Crystal record: CuBi2PTe2 (I-4m2)

CuBi2PTe2 was built from CuIn2PTe2 (I-4m2; itself a constructed crystal) by replacing In by Bi.

How was it computed?
VASP relaxed the cell in PBEsol, with PBE PAW potentials (P, Cu, Te, Bi_d), a 500 eV cutoff, Gaussian smearing of 0.1 eV. A copy was also relaxed with the machine-learned potential PET-OMat-S and BEEF-vdW (VASP).

Computing times, on virtual CPUs of a shared AMD EPYC server
Method | k-points | One run
PBEsol (VASP) | 9×9×9 | 3.5 min on 2 CPUs
BEEF-vdW (VASP) | 9×9×9 | 3.9 min on 4 CPUs
HSE06 (VASP) | 5×5×5 | 22 min on 16 CPUs
PET-OMat-S | n/a | under 1 s on 1 CPU
One run is the wall time to compute the 6-atom cell from scratch, at fixed geometry with those k-points, plus any analysis of its bands, orbitals and charges, which differs between methods.

A machine-learned potential finds that this structure, once disturbed, distorts and gains at least 106 meV per atom. The formation energy's elemental references include orthorhombic P. BEEF-vdW is a GGA with nonlocal correlation for dispersion forces, fitted with surface chemistry in mind. The density of states is a broadened average over interpolated bands, and can be 20% or more from the value at the Fermi level itself.

Where are the atoms?
The crystal is tetragonal (I-4m2). Its primitive cell in JSON:
{"lattice_angstrom": [[0.0, -4.4492, 0.0], [-4.4492, 0.0, 0.0], [2.2246, -2.2246, -9.9437]], "species": ["P", "Cu", "Bi", "Bi", "Te", "Te"], "fractional": [[0.25, 0.25, 0.5], [0.0, 0.0, 0.0], [0.3321, 0.6679, 0.3358], [0.6679, 0.3321, 0.6642], [0.5622, 0.9378, 0.8756], [0.9378, 0.5622, 0.1244]]}

What does the calculation predict?
Method | Formation energy (eV/atom) | Volume per atom (Å³) | Density of states at E_F (states/eV per atom) | Highest phonon at Γ (cm⁻¹)
PBEsol | 0.147 | 32.81 | 0.29 | 244
PET-OMat-S | 0.076 | 34.47 | n/a | 233
BEEF-vdW | 0.084 | 35.49 | 0.18 | n/a

It has no band gap in PBEsol.

What is known of its stability?
At 0 K, PBEsol finds it unstable, with imaginary vibration at the zone centre (down to 31i cm⁻¹). In PBEsol it is unstable against its elements.